Relaxed point defects in Al2NaLiO4 (P2/m)

Each is one defect in a periodic cell, named by the atoms that it adds and removes. Nearby atoms may have rearranged, and its site needn't be the most stable one. Unless it was free, the lattice is the bulk crystal's, which may come from another functional.

One O vacancy (Al24Li12Na12O47), relaxed in r2SCAN:
95
Lattice="6.5648 -5.675 -5.0543 6.5648 5.675 -5.0543 -11.504 0 20.1956" pbc="T T T"
Li 9.859 0.009 -7.583
O 8.219 -2.834 -6.051
O 8.217 0.002 -6.046
O 8.217 2.836 -6.046
Al 9.023 -1.416 -5.051
Al 6.565 -0.001 -5.05
Al 9.026 1.419 -5.059
Al 6.565 2.839 -5.05
O 7.407 -1.413 -4.029
O 7.403 1.419 -4.029
Na 5.792 -4.256 -2.55
Li 3.295 -2.846 -2.529
Na 5.743 -1.424 -2.531
Li 3.285 0.001 -2.517
Li 8.196 0.021 -2.539
Na 5.734 1.419 -2.526
Li 3.285 2.837 -2.517
Na 5.743 4.262 -2.531
O 4.088 -4.256 -1.034
O 4.081 -1.417 -1.022
O 1.654 -0.004 -0.996
O 6.568 0.001 -1
O 4.071 1.419 -1.013
O 4.081 4.255 -1.022
Al 4.92 -2.838 -0.009
Al 2.458 -1.422 0.003
Al 4.914 0.002 -0.004
Al 2.431 1.419 0.016
Al 4.914 2.835 -0.004
O 3.27 -2.841 0.988
O 0.842 -1.425 1.026
O 5.755 -1.417 1.015
O 3.258 -0.005 1
O 5.753 1.419 1.018
O 3.258 2.842 1
Li 1.631 -2.858 2.516
Na 4.103 -1.425 2.519
Na 4.085 1.419 2.52
Li 1.679 -0.079 2.586
Li 1.679 2.916 2.586
O 2.433 -1.416 4.022
O 4.924 0.001 4.048
O 2.439 1.419 4.037
O 0.003 -2.838 4.054
O 0.011 -0.003 4.057
O 0.011 2.84 4.057
Al 0.81 -4.256 5.045
Al -1.645 0.001 5.045
Al 0.815 1.419 5.05
Al 0.81 -1.421 5.051
Al 3.276 0 5.052
Al 0.81 4.259 5.051
O 1.619 -2.839 6.036
O -3.295 0.004 6.042
O 1.62 -0.002 6.043
O 1.62 2.84 6.043
O -0.809 -1.42 6.07
O -0.808 1.419 6.065
Li -0.015 -2.84 7.571
Na -2.462 -1.412 7.574
Li -0.004 0.005 7.568
Na -2.466 1.419 7.572
Li -0.004 2.833 7.568
O 0.765 1.419 9.04
O -1.641 -2.838 9.103
O -4.132 -1.421 9.076
O 0.789 -1.416 9.073
O -1.646 -0.001 9.102
O -4.134 1.419 9.073
O -1.646 2.839 9.102
Al -3.289 -2.838 10.106
Al -0.833 -1.418 10.093
Al -3.294 0 10.095
Al -0.839 1.419 10.091
Al -3.294 2.837 10.095
O -2.451 -4.256 11.123
O -2.457 -1.419 11.116
O -4.946 0.001 11.09
O -0.034 0.004 11.084
O -2.461 1.419 11.114
O -2.457 4.256 11.116
Na -4.114 -4.256 12.622
Na -4.116 -1.413 12.621
Li -6.58 0.002 12.625
Na -4.116 1.419 12.62
Na -4.116 4.25 12.621
O -5.775 -1.422 14.127
O -5.777 1.419 14.126
Al -4.936 -5.66 15.137
Al -4.936 -2.853 15.137
Al -7.398 -1.419 15.147
Al -7.397 1.419 15.149
O -6.598 -2.842 16.139
O -6.591 -0.001 16.14
O -6.591 2.839 16.14
